Relaxed structures from a DFT study of interstitial H near the interface of amorphous HfO2 on monolayer MoS2

They can include metastable forms and reference structures, such as a clean host or a free molecule. Learned potentials proposed many of the starting structures, and made any amorphous part.

A periodic cell (H9Hf46Mo16O96S32, charge +1), relaxed in r2SCAN+rVV10:
199
Lattice="12.6898 0 0 0 10.9897 0 0 0 19.6023" pbc="T T T"
S 1.397 1.444 1.522
S 7.715 1.444 1.487
S 4.546 1.451 1.527
S 10.922 1.451 1.52
S 6.13 4.184 1.51
S 9.335 4.17 1.504
S 12.511 4.174 1.514
S 1.405 6.93 1.507
S 7.72 6.933 1.482
S 10.919 6.915 1.467
S 4.537 6.954 1.543
S 2.99 9.699 1.513
S 6.135 9.7 1.533
S 9.329 9.71 1.486
S 12.523 9.691 1.471
S 2.972 4.186 1.555
Mo 9.311 0.535 3.046
Mo 7.732 3.276 3.048
Mo 9.317 6.02 3.03
Mo 7.732 8.766 3.039
Mo 10.929 8.76 3.008
Mo 2.97 0.529 3.089
Mo 6.143 0.534 3.077
Mo 12.497 0.511 3.063
Mo 1.388 3.266 3.101
Mo 4.564 3.274 3.094
Mo 10.916 3.279 3.08
Mo 2.976 6.022 3.095
Mo 6.147 6.024 3.059
Mo 12.501 6.017 3.053
Mo 1.4 8.764 3.052
Mo 4.563 8.779 3.088
S 9.338 9.658 4.55
S 1.361 1.418 4.629
S 4.561 1.44 4.649
S 10.883 1.425 4.623
S 7.732 1.453 4.617
S 6.167 4.201 4.621
S 9.313 4.204 4.612
S 12.489 4.208 4.637
S 1.385 6.941 4.63
S 4.58 6.941 4.636
S 7.744 6.943 4.598
S 10.893 6.939 4.571
S 2.967 9.679 4.639
S 6.168 9.684 4.636
S 12.498 9.652 4.584
S 2.987 4.191 4.665
H 8.978 10.11 6.675
H 11.294 7.396 6.942
H 9.006 3.373 7.142
O 2.456 1.968 7.183
O 12.068 2.547 7.33
O 11.901 10.629 7.295
H 6.301 5.405 7.397
O 12.15 7.467 7.385
O 9.138 10.775 7.355
Hf 10.727 1.167 7.53
O 6.667 6.294 7.549
O 3.616 6.598 7.501
O 1.563 4.719 7.599
O 5.327 3.841 7.73
O 4.305 9.717 7.822
O 8.941 2.791 7.92
O 1.901 9.689 7.951
Hf 3.074 0.43 8.247
O 5.139 1.046 8.237
Hf 3.591 4.713 8.166
Hf 1.051 2.803 8.316
O 11.042 4.921 8.37
Hf 12.656 9.247 8.428
O 7.533 8.978 8.471
Hf 6.559 2.563 8.64
Hf 0.1 5.789 8.554
Hf 3.265 8.115 8.629
Hf 5.95 10.2 8.863
O 1.302 7.444 9.087
Hf 7.181 7.057 9.238
O 7.472 0.663 9.259
O 1.026 1.067 9.284
O 10.447 0.708 9.437
O 9.088 6.397 9.396
O 10.684 8.83 9.411
Hf 9.087 10.051 9.398
O 3.009 3.18 9.493
O 7.447 4.354 9.54
Hf 9.579 4.37 9.597
O 5.25 8.033 9.607
O 0.714 4.213 10.005
O 3.603 5.612 10.019
O 3.144 0.104 10.246
O 12.124 6.5 10.405
O 0.463 9.639 10.381
O 5.923 2.521 10.52
O 11.128 3.182 10.567
O 3.036 8.203 10.821
O 8.418 8.532 10.836
O 5.754 10.571 10.808
Hf 10.171 7.332 10.925
O 8.548 2.644 11.026
O 6.544 6.214 11.069
Hf 1.129 0.488 11.181
Hf 0.84 7.825 11.197
Hf 10.305 1.558 11.311
Hf 2.722 4.036 11.284
O 8.858 10.923 11.316
Hf 7.1 1.069 11.42
O 10.204 5.312 11.384
Hf 4.626 6.769 11.356
Hf 6.811 4.163 11.524
Hf 12.144 4.678 11.639
Hf 3.907 9.934 11.655
O 1.448 5.592 11.93
O 1.772 2.288 12.05
O 4.802 4.476 12.119
O 11.613 8.222 12.112
O 12.034 0.743 12.19
O 5.252 8.512 12.431
O 2.116 10.298 12.502
Hf 8.256 9.3 12.755
O 6.789 2.453 13.05
O 8.166 4.691 13.011
O 9.255 7.403 12.981
H 5.46 10.618 13.036
O 1.483 7.946 13.053
O 4.657 0.199 13.151
O 3.724 6.578 13.223
O 7.135 10.909 13.219
O 9.801 1.695 13.293
O 12.304 3.591 13.347
O 9.953 9.835 13.512
O 2.734 4.065 13.577
O 12.179 6.166 13.649
Hf 1.753 6.11 13.997
Hf 11.176 0.365 14.149
Hf 1.318 2.615 14.12
Hf 11.048 7.959 14.057
Hf 8.558 3.06 14.247
O 6.003 5.975 14.168
Hf 5.044 7.797 14.339
Hf 4.578 4.529 14.384
Hf 8.043 6.303 14.383
O 7.186 8.344 14.394
Hf 1.617 9.486 14.401
O 12.255 9.601 14.546
Hf 5.997 0.979 14.604
O 1.72 0.569 14.661
O 3.565 9.107 14.874
O 4.729 2.505 15.033
O 9.988 6.195 15.121
Hf 11.558 4.807 15.175
O 12.442 1.776 15.328
O 0.923 4.578 15.305
O 10.188 3.295 15.435
O 1.366 7.558 15.393
O 7.814 4.54 15.492
O 3.376 5.774 15.499
O 7.594 1.821 15.561
O 5.749 10.337 15.709
O 10.182 0.548 15.818
O 9.9 8.737 15.881
O 2.262 2.634 16.081
O 11.98 6.583 16.401
O 5.258 7.813 16.365
O 5.274 4.487 16.545
O 7.843 6.933 16.458
Hf 7.108 8.903 16.62
Hf 1.287 0.745 16.712
O 1.64 9.701 16.651
Hf 3.908 9.533 16.868
Hf 11.235 2.107 17.032
Hf 4.213 2.515 17.055
Hf 10.156 7.129 17.102
O 11.826 4.112 17.152
O 8.087 10.56 17.195
O 3.342 0.561 17.28
Hf 1.217 4.018 17.28
Hf 7.189 5.076 17.307
Hf 0.814 7.759 17.255
O 12.079 0.144 17.402
Hf 3.788 6.007 17.447
Hf 10.263 10.202 17.368
Hf 7.772 1.581 17.557
O 5.796 1.603 17.811
O 3.063 7.932 17.8
O 1.609 5.951 17.852
O 11.582 8.491 17.932
O 0.547 2.241 17.993
O 3.24 4.023 18.048
O 9.768 1.311 18.205
O 7.816 3.464 18.163
O 9.156 5.667 18.2
O 8.908 8.508 18.237
O 5.667 9.411 18.162
O 5.662 6.075 18.489
H 9.527 4.895 18.643
H 5.872 10.244 18.608
H 5.826 6.856 19.032
H 8.759 8.322 19.17

A periodic cell (H9Hf46Mo16O96S32, net moment 1 μB), relaxed in r2SCAN+rVV10:
199
Lattice="12.6898 0 0 0 10.9897 0 0 0 19.6023" pbc="T T T"
S 1.384 1.438 1.543
S 4.53 1.448 1.545
S 7.698 1.439 1.507
S 10.908 1.446 1.543
S 6.117 4.178 1.531
S 9.319 4.162 1.522
S 12.497 4.166 1.526
S 1.389 6.927 1.513
S 7.704 6.929 1.498
S 10.903 6.908 1.479
S 2.978 9.7 1.526
S 6.119 9.704 1.548
S 9.314 9.703 1.502
S 12.511 9.691 1.482
S 2.958 4.18 1.565
S 4.523 6.955 1.559
Mo 9.301 6.011 3.042
Mo 10.922 8.752 3.015
Mo 2.955 0.527 3.104
Mo 6.124 0.532 3.093
Mo 9.288 0.532 3.061
Mo 12.487 0.501 3.079
Mo 1.376 3.263 3.112
Mo 4.544 3.272 3.107
Mo 7.716 3.272 3.065
Mo 10.899 3.278 3.093
Mo 2.959 6.016 3.099
Mo 6.129 6.02 3.074
Mo 12.488 6.011 3.058
Mo 1.385 8.76 3.057
Mo 4.548 8.779 3.099
Mo 7.709 8.761 3.05
S 1.351 1.417 4.645
S 7.714 1.45 4.632
S 10.866 1.424 4.634
S 6.149 4.197 4.633
S 9.298 4.2 4.624
S 12.478 4.207 4.642
S 1.371 6.937 4.629
S 4.558 6.937 4.643
S 7.73 6.939 4.603
S 10.881 6.933 4.574
S 9.325 9.647 4.553
S 12.488 9.644 4.589
S 2.951 9.673 4.644
S 6.152 9.682 4.646
S 4.545 1.439 4.661
S 2.97 4.192 4.67
H 8.998 10.129 6.645
H 11.38 7.46 6.808
H 8.968 3.386 7.085
O 2.504 2.099 7.27
O 12.178 7.549 7.348
O 11.883 10.697 7.267
O 9.127 10.781 7.347
O 12.024 2.606 7.37
H 6.26 5.456 7.351
Hf 10.689 1.217 7.494
O 6.676 6.315 7.528
O 1.589 4.781 7.638
O 3.634 6.603 7.707
O 5.306 3.872 7.795
O 4.285 9.811 7.803
O 8.924 2.823 7.881
O 1.885 9.807 7.965
Hf 3.078 0.541 8.316
O 5.158 1.094 8.256
Hf 3.578 4.702 8.311
O 11.015 5.049 8.266
Hf 1.004 2.875 8.353
Hf 12.639 9.319 8.383
O 7.557 8.975 8.459
Hf 6.577 2.584 8.604
Hf 0.107 5.858 8.552
Hf 3.23 8.246 8.62
Hf 5.961 10.197 8.813
O 1.286 7.536 9.08
O 7.477 0.664 9.244
Hf 7.199 7.054 9.216
O 1.018 1.122 9.296
O 10.414 0.747 9.415
O 9.112 6.463 9.385
O 10.702 8.856 9.41
Hf 9.099 10.059 9.379
O 7.512 4.415 9.495
Hf 9.645 4.439 9.513
O 2.929 3.206 9.641
O 5.298 8.107 9.554
O 0.509 4.27 9.877
O 3.78 5.491 10.233
O 3.146 0.201 10.328
O 0.413 9.729 10.35
O 5.965 2.566 10.49
O 12.189 6.557 10.453
O 11.067 3.2 10.556
O 3.056 8.307 10.746
O 8.425 8.539 10.849
O 5.747 10.563 10.755
Hf 10.2 7.363 10.93
O 8.495 2.638 11.073
O 6.499 6.223 11.072
Hf 1.139 0.534 11.185
Hf 0.849 7.974 11.174
Hf 10.277 1.571 11.305
O 10.227 5.346 11.335
Hf 4.618 7.02 11.277
O 8.857 10.924 11.299
Hf 7.08 1.017 11.361
Hf 2.984 3.974 11.506
Hf 6.928 4.21 11.452
Hf 12.18 4.673 11.626
Hf 3.997 10.193 11.858
O 1.507 5.359 11.978
O 1.794 2.286 12.117
O 11.627 8.269 12.132
O 12.013 0.776 12.185
O 4.971 4.077 12.383
O 5.213 8.616 12.507
O 2.031 10.219 12.476
Hf 8.238 9.283 12.769
H 5.78 2.827 12.88
O 6.684 2.398 13.033
O 8.175 4.621 13.038
O 9.263 7.377 12.987
O 1.534 7.855 13.019
O 4.522 0.595 13.087
O 3.785 6.484 13.099
O 7.132 10.901 13.176
O 9.767 1.675 13.298
O 12.288 3.568 13.361
O 9.932 9.821 13.517
O 12.189 6.143 13.646
O 2.799 4.004 13.72
Hf 1.787 6.053 13.985
Hf 11.167 0.345 14.13
Hf 1.312 2.581 14.149
Hf 11.041 7.926 14.064
O 6.023 5.945 14.205
Hf 8.565 3 14.335
Hf 5.015 7.728 14.35
Hf 8.05 6.268 14.397
O 7.177 8.296 14.402
Hf 1.586 9.427 14.384
Hf 5.874 0.78 14.52
Hf 4.64 4.482 14.521
O 12.239 9.579 14.533
O 1.692 0.514 14.664
O 3.531 9.055 14.853
O 4.81 2.464 15.142
O 9.993 6.136 15.127
Hf 11.574 4.763 15.172
O 12.428 1.75 15.34
O 0.941 4.546 15.323
O 1.313 7.514 15.371
O 7.518 1.742 15.51
O 10.169 3.261 15.469
O 7.782 4.503 15.509
O 3.433 5.872 15.475
O 5.674 10.206 15.688
O 10.178 0.52 15.804
O 9.938 8.672 15.861
O 2.256 2.566 16.106
O 11.978 6.504 16.433
O 5.227 7.745 16.381
O 7.858 6.889 16.469
O 5.272 4.496 16.591
Hf 7.07 8.827 16.645
O 1.626 9.645 16.644
Hf 1.273 0.688 16.713
Hf 3.877 9.472 16.871
Hf 11.228 2.05 17.056
Hf 4.219 2.422 17.1
O 11.831 4.048 17.149
Hf 10.164 7.082 17.114
O 8.066 10.491 17.101
O 3.334 0.496 17.286
Hf 1.219 3.956 17.301
Hf 7.205 5.038 17.349
Hf 0.807 7.703 17.255
Hf 10.25 10.155 17.349
O 12.067 0.088 17.39
Hf 7.745 1.505 17.505
Hf 3.797 5.98 17.469
O 1.621 5.897 17.834
O 3.037 7.889 17.816
O 5.798 1.526 17.877
O 11.583 8.443 17.923
O 0.536 2.175 18.005
O 3.244 3.976 18.034
O 7.84 3.389 18.108
O 9.738 1.212 18.186
O 9.155 5.629 18.222
O 8.912 8.486 18.23
O 5.636 9.373 18.161
O 5.673 6.03 18.513
H 5.829 10.19 18.643
H 9.525 4.896 18.731
H 5.821 6.673 19.22
H 8.796 8.355 19.179

A periodic cell (H9Hf46Mo16O96S32, charge -1), relaxed in r2SCAN+rVV10:
199
Lattice="12.6898 0 0 0 10.9897 0 0 0 19.6023" pbc="T T T"
S 12.613 9.705 1.397
S 7.738 1.43 1.505
S 10.943 1.445 1.541
S 1.413 1.451 1.546
S 9.366 4.14 1.503
S 6.155 4.173 1.539
S 12.529 4.179 1.534
S 1.416 6.934 1.522
S 7.728 6.919 1.507
S 10.903 6.946 1.516
S 3.025 9.712 1.525
S 6.159 9.713 1.532
S 9.346 9.678 1.509
S 4.571 1.461 1.552
S 3.005 4.197 1.568
S 4.551 6.965 1.566
Mo 11.071 8.865 3.013
Mo 12.513 0.446 3.062
Mo 2.996 0.535 3.1
Mo 6.161 0.52 3.097
Mo 9.326 0.518 3.059
Mo 1.426 3.293 3.118
Mo 4.581 3.28 3.117
Mo 7.778 3.27 3.071
Mo 10.931 3.277 3.102
Mo 9.286 5.949 3.055
Mo 2.987 6.024 3.108
Mo 6.156 6.016 3.082
Mo 12.513 6.023 3.065
Mo 7.703 8.748 3.056
Mo 1.42 8.785 3.054
Mo 4.603 8.801 3.104
S 10.888 6.985 4.549
S 9.363 9.621 4.545
S 1.367 1.417 4.62
S 7.76 1.439 4.636
S 10.898 1.413 4.644
S 6.191 4.19 4.642
S 12.51 4.219 4.647
S 7.75 6.932 4.612
S 1.397 6.953 4.628
S 2.994 9.687 4.644
S 4.581 1.444 4.663
S 3.014 4.208 4.69
S 9.342 4.173 4.661
S 4.588 6.949 4.651
S 6.19 9.691 4.67
S 12.587 9.658 4.663
H 8.977 10.102 6.623
H 11.484 7.416 6.686
H 8.924 3.371 7.099
O 2.427 2.007 7.233
H 6.275 5.426 7.333
O 11.87 10.662 7.326
O 12.011 2.56 7.379
O 12.177 7.494 7.367
O 9.109 10.73 7.35
Hf 10.665 1.179 7.459
O 6.643 6.295 7.558
O 1.554 4.74 7.694
O 3.6 6.598 7.677
O 5.312 3.848 7.798
O 4.272 9.783 7.83
O 8.877 2.829 7.91
O 1.869 9.77 8.007
Hf 3.076 0.507 8.323
O 5.145 1.073 8.271
Hf 1 2.814 8.333
Hf 3.59 4.705 8.266
O 11.062 4.922 8.371
Hf 12.626 9.278 8.429
Hf 0.08 5.847 8.543
O 7.535 8.925 8.499
Hf 6.572 2.558 8.635
Hf 3.21 8.222 8.641
Hf 5.96 10.171 8.825
O 1.27 7.484 9.108
O 7.468 0.644 9.245
O 1.009 1.097 9.328
Hf 7.165 6.975 9.265
O 10.382 0.746 9.399
O 9.106 6.418 9.386
O 10.681 8.845 9.437
Hf 9.068 10.048 9.381
O 2.971 3.147 9.54
O 7.457 4.44 9.548
Hf 9.586 4.379 9.573
O 5.27 8.053 9.57
O 0.716 4.191 10.099
O 3.658 5.494 10.21
O 3.142 0.164 10.329
O 12.109 6.509 10.407
O 0.421 9.657 10.398
O 5.963 2.527 10.519
O 11.115 3.207 10.583
O 3.015 8.294 10.761
O 5.779 10.518 10.768
Hf 10.164 7.353 10.933
O 8.401 8.514 10.864
O 8.547 2.678 10.969
O 6.414 6.153 11.132
Hf 1.12 0.469 11.203
Hf 0.835 7.854 11.211
Hf 10.288 1.56 11.285
Hf 2.536 4.029 11.284
Hf 4.555 6.997 11.283
O 8.846 10.921 11.312
Hf 7.068 1.014 11.422
O 10.159 5.332 11.384
Hf 6.932 4.13 11.538
Hf 12.081 4.704 11.69
Hf 4.021 10.235 11.88
O 1.356 5.625 11.967
O 1.724 2.267 12.112
O 11.614 8.207 12.137
O 11.997 0.742 12.177
H 4.855 2.965 12.381
O 4.872 3.943 12.355
O 5.153 8.602 12.511
O 2.091 10.286 12.54
Hf 8.227 9.274 12.774
O 4.622 0.758 12.939
O 6.909 2.404 13.02
O 9.245 7.384 13.014
O 8.206 4.667 13.059
O 3.766 6.444 13.109
O 1.527 7.926 13.061
O 7.103 10.849 13.201
O 9.787 1.714 13.275
O 12.278 3.607 13.383
O 9.925 9.829 13.511
O 2.677 4.094 13.622
O 12.144 6.169 13.708
Hf 1.721 6.104 14.016
Hf 11.141 0.375 14.137
Hf 11.009 7.957 14.089
Hf 1.291 2.612 14.162
O 5.987 5.907 14.177
Hf 8.525 3.011 14.318
Hf 4.983 7.718 14.347
Hf 8.025 6.278 14.42
O 7.131 8.288 14.392
Hf 1.574 9.476 14.418
Hf 5.904 0.898 14.479
Hf 4.547 4.515 14.506
O 12.223 9.612 14.527
O 1.699 0.561 14.688
O 3.526 9.082 14.854
O 4.738 2.508 15.107
Hf 11.532 4.799 15.24
O 9.966 6.181 15.17
O 12.412 1.77 15.342
O 0.902 4.59 15.361
O 1.264 7.558 15.406
O 10.17 3.272 15.481
O 7.781 4.526 15.527
O 3.386 5.916 15.481
O 7.489 1.792 15.562
O 5.658 10.312 15.667
O 10.145 0.542 15.8
O 9.901 8.708 15.872
O 2.228 2.625 16.107
O 5.212 7.795 16.364
O 11.946 6.526 16.507
O 7.816 6.926 16.48
O 5.227 4.527 16.56
Hf 7.045 8.88 16.625
Hf 1.25 0.732 16.732
O 1.609 9.69 16.656
Hf 3.871 9.529 16.864
Hf 11.195 2.084 17.057
Hf 4.193 2.473 17.094
O 8.04 10.535 17.11
O 11.8 4.075 17.195
Hf 10.128 7.129 17.151
O 3.311 0.545 17.287
Hf 1.191 3.998 17.331
Hf 0.78 7.75 17.294
O 12.039 0.128 17.384
Hf 7.179 5.066 17.354
Hf 10.217 10.198 17.365
Hf 3.765 6.019 17.482
Hf 7.701 1.537 17.557
O 3.023 7.935 17.802
O 5.752 1.596 17.902
O 1.603 5.942 17.861
O 11.55 8.505 17.929
O 0.52 2.209 18.013
O 3.217 4.015 18.04
O 7.813 3.426 18.125
O 5.619 9.399 18.142
O 9.715 1.247 18.185
O 9.117 5.66 18.226
O 8.876 8.531 18.237
O 5.637 6.044 18.503
H 5.817 10.149 18.721
H 9.48 4.956 18.781
H 8.764 8.459 19.195
H 5.767 6.596 19.287

A periodic cell (H9Hf46Mo16O96S32, charge -1), relaxed in r2SCAN+rVV10:
199
Lattice="12.6898 0 0 0 10.9897 0 0 0 19.6023" pbc="T T T"
S 12.631 9.741 1.404
S 7.757 1.458 1.514
S 10.964 1.474 1.546
S 6.177 4.201 1.547
S 9.384 4.167 1.507
S 12.548 4.208 1.537
S 7.744 6.949 1.511
S 1.435 6.964 1.523
S 10.92 6.974 1.518
S 3.046 9.743 1.529
S 6.179 9.747 1.539
S 9.366 9.708 1.509
S 1.436 1.482 1.552
S 4.592 1.492 1.559
S 3.026 4.228 1.571
S 4.573 6.997 1.572
Mo 11.089 8.894 3.016
Mo 9.348 0.546 3.064
Mo 12.538 0.483 3.071
Mo 3.017 0.565 3.107
Mo 6.181 0.55 3.105
Mo 1.447 3.323 3.121
Mo 4.599 3.311 3.123
Mo 7.799 3.299 3.078
Mo 10.95 3.306 3.105
Mo 6.175 6.046 3.09
Mo 9.303 5.977 3.058
Mo 3.006 6.054 3.11
Mo 12.532 6.053 3.066
Mo 1.438 8.816 3.056
Mo 4.624 8.832 3.109
Mo 7.723 8.778 3.06
S 10.904 7.012 4.547
S 9.385 9.649 4.549
S 10.919 1.446 4.648
S 1.393 1.452 4.634
S 7.782 1.468 4.642
S 6.21 4.219 4.65
S 12.529 4.249 4.648
S 1.415 6.983 4.63
S 7.77 6.962 4.616
S 3.012 9.716 4.648
S 4.601 1.476 4.671
S 3.031 4.24 4.691
S 9.363 4.204 4.666
S 4.604 6.979 4.657
S 6.211 9.72 4.676
S 12.606 9.691 4.663
H 8.971 10.146 6.622
H 11.465 7.459 6.689
H 8.919 3.387 7.087
O 2.483 2.119 7.303
H 6.228 5.47 7.328
O 12.173 7.549 7.349
O 11.844 10.714 7.303
O 11.98 2.618 7.412
O 9.092 10.771 7.354
Hf 10.641 1.232 7.473
O 6.638 6.321 7.546
O 1.551 4.783 7.656
O 3.602 6.6 7.726
O 5.272 3.869 7.811
O 4.251 9.81 7.823
O 8.878 2.837 7.893
O 1.853 9.806 7.985
Hf 3.044 0.544 8.328
O 5.124 1.094 8.274
Hf 3.541 4.697 8.313
O 10.98 5.053 8.288
Hf 0.969 2.88 8.374
Hf 12.605 9.32 8.383
O 7.521 8.973 8.477
Hf 6.544 2.587 8.612
Hf 0.071 5.864 8.559
Hf 3.197 8.244 8.633
Hf 5.928 10.198 8.822
O 1.257 7.53 9.106
Hf 7.163 7.053 9.23
O 7.441 0.664 9.254
O 0.993 1.123 9.31
O 10.358 0.766 9.409
O 9.076 6.463 9.4
O 10.671 8.858 9.424
Hf 9.069 10.063 9.376
O 7.473 4.42 9.513
Hf 9.608 4.439 9.524
O 5.263 8.105 9.57
O 2.898 3.212 9.663
O 0.478 4.274 9.897
O 3.744 5.496 10.243
O 3.116 0.205 10.342
O 0.38 9.73 10.358
O 5.934 2.565 10.502
O 12.151 6.56 10.464
O 11.032 3.205 10.571
O 3.024 8.313 10.762
O 5.715 10.561 10.767
Hf 10.165 7.366 10.94
O 8.392 8.539 10.863
O 8.46 2.639 11.081
O 6.464 6.224 11.092
Hf 1.106 0.533 11.196
Hf 0.813 7.977 11.186
Hf 10.241 1.57 11.305
Hf 4.584 7.02 11.288
O 8.822 10.922 11.306
Hf 7.048 1.015 11.37
O 10.19 5.35 11.35
Hf 2.945 3.984 11.518
Hf 6.892 4.209 11.466
Hf 12.142 4.678 11.637
Hf 3.963 10.192 11.869
O 1.468 5.369 11.994
O 1.759 2.287 12.13
O 11.592 8.27 12.145
O 11.977 0.777 12.189
O 4.933 4.075 12.393
O 5.179 8.616 12.52
O 1.997 10.221 12.489
Hf 8.201 9.281 12.78
H 5.744 2.819 12.895
O 6.649 2.395 13.046
O 9.228 7.376 13.001
O 1.499 7.859 13.034
O 4.49 0.586 13.106
O 8.14 4.617 13.052
O 3.748 6.484 13.108
O 7.099 10.902 13.19
O 9.729 1.677 13.304
O 12.253 3.574 13.374
O 9.895 9.822 13.525
O 2.759 4.008 13.733
O 12.153 6.149 13.666
Hf 1.748 6.058 14.001
Hf 11.129 0.349 14.138
Hf 11.003 7.929 14.079
Hf 1.274 2.584 14.161
O 5.987 5.943 14.21
Hf 8.527 2.996 14.353
Hf 8.014 6.267 14.411
Hf 4.978 7.725 14.362
O 7.14 8.293 14.413
Hf 1.551 9.429 14.4
Hf 5.842 0.776 14.54
Hf 4.602 4.484 14.531
O 12.204 9.584 14.539
O 1.655 0.516 14.675
O 3.496 9.055 14.869
O 4.771 2.462 15.146
O 9.958 6.137 15.142
Hf 11.538 4.766 15.19
O 12.389 1.753 15.346
O 0.904 4.55 15.339
O 1.27 7.518 15.387
O 7.481 1.74 15.532
O 10.134 3.262 15.478
O 7.744 4.503 15.52
O 3.398 5.879 15.484
O 5.637 10.205 15.712
O 10.142 0.519 15.81
O 9.905 8.668 15.869
O 2.214 2.568 16.116
O 5.19 7.74 16.387
O 11.942 6.498 16.459
O 7.823 6.885 16.479
O 5.235 4.495 16.59
Hf 1.236 0.69 16.726
Hf 7.034 8.818 16.673
O 1.592 9.647 16.656
Hf 3.845 9.475 16.89
Hf 11.19 2.047 17.069
Hf 4.181 2.428 17.106
Hf 10.129 7.084 17.134
O 8.032 10.487 17.095
O 11.793 4.044 17.16
O 3.299 0.498 17.291
Hf 1.18 3.958 17.318
Hf 0.771 7.707 17.276
O 12.031 0.088 17.388
Hf 7.175 5.034 17.367
Hf 10.213 10.156 17.363
Hf 7.702 1.492 17.536
Hf 3.763 5.981 17.482
O 1.586 5.899 17.843
O 2.999 7.889 17.82
O 5.755 1.542 17.882
O 11.544 8.452 17.926
O 0.496 2.173 18.012
O 3.205 3.979 18.037
O 7.82 3.381 18.101
O 9.705 1.199 18.19
O 9.118 5.628 18.23
O 8.871 8.489 18.239
O 5.6 9.331 18.179
O 5.637 6.014 18.517
H 9.483 4.932 18.794
H 5.799 10.048 18.797
H 8.771 8.382 19.195
H 5.753 6.565 19.304
